Relaxed surfaces of LaTh2ON3 (R-3m)

Miller indices refer to the conventional cell with roughly a = 3.9 Å, c = 53.4 Å. A slab's termination, or an adsorbate's site, needn't be the most stable one. Unless it was free, the lattice is the bulk crystal's, which may come from another functional.

A (0001) slab (2 La, 6 N, 2 O and 4 Th atoms), relaxed in r2SCAN+rVV10:
14
Lattice="3.8551 0 0 -1.9276 3.3386 0 0 0 32.2338" pbc="T T F"
O 0 0 7.875
La 0 2.226 8.504
N 1.928 1.113 10.352
Th 0 0 11.554
N 0 2.226 12.752
Th 1.928 1.113 14.601
N 0 0 15.182
N 1.928 1.113 17.052
Th 0 0 17.633
N 0 2.226 19.482
Th 1.928 1.113 20.68
N 0 0 21.882
La 0 2.226 23.73
O 1.928 1.113 24.359

A (0001) slab (4 La, 12 N, 4 O and 8 Th atoms), relaxed in r2SCAN+rVV10 with the first 16 atoms held:
28
Lattice="3.8551 0 0 -1.9276 3.3386 0 0 0 50.6728" pbc="T T F"
N 0 0 15.182
N 1.928 1.113 17.052
Th 0 0 17.633
N 0 2.226 19.483
Th 1.928 1.113 20.68
N 0 0 21.891
La 0 2.226 23.74
O 1.928 1.113 24.414
O 0 2.226 26.259
La 1.928 1.113 26.932
N 0 0 28.782
Th 0 2.226 29.993
N 1.928 1.113 31.19
Th 0 0 33.039
N 0 2.226 33.621
N 0 0 35.491
O 0 0 7.875
La 0 2.226 8.504
N 1.928 1.113 10.352
Th 0 0 11.554
N 0 2.226 12.752
Th 1.928 1.113 14.601
Th 0 2.226 36.072
N 1.928 1.113 37.921
Th 0 0 39.119
N 0 2.226 40.321
La 1.928 1.113 42.169
O 0 0 42.798
